Relaxed structures from a DFT study of gaseous InH2; name: indium dihydride

They can include metastable forms and fragments. An ion may have rearranged or come apart. Learned potentials proposed many of the starting structures.

The neutral form of InH2 (2 H and 1 In atoms, doublet), relaxed in ωB97X-D3(BJ):
3
pbc="F F F"
In -0.54 0.172 0.114
H 0.211 0.619 -1.401
H 0.329 -0.791 1.287

The cation of InH2 (2 H and 1 In atoms, charge +1, singlet), relaxed in ωB97X-D3(BJ):
3
pbc="F F F"
In 0.002 0.001 0
H -0.384 0.887 -1.346
H 0.382 -0.888 1.346

The anion of InH2 (2 H and 1 In atoms, charge -1, singlet), relaxed in ωB97X-D3(BJ):
3
pbc="F F F"
In 0.786 -0.179 0.303
H -0.707 0.706 1.027
H -0.079 -0.527 -1.33
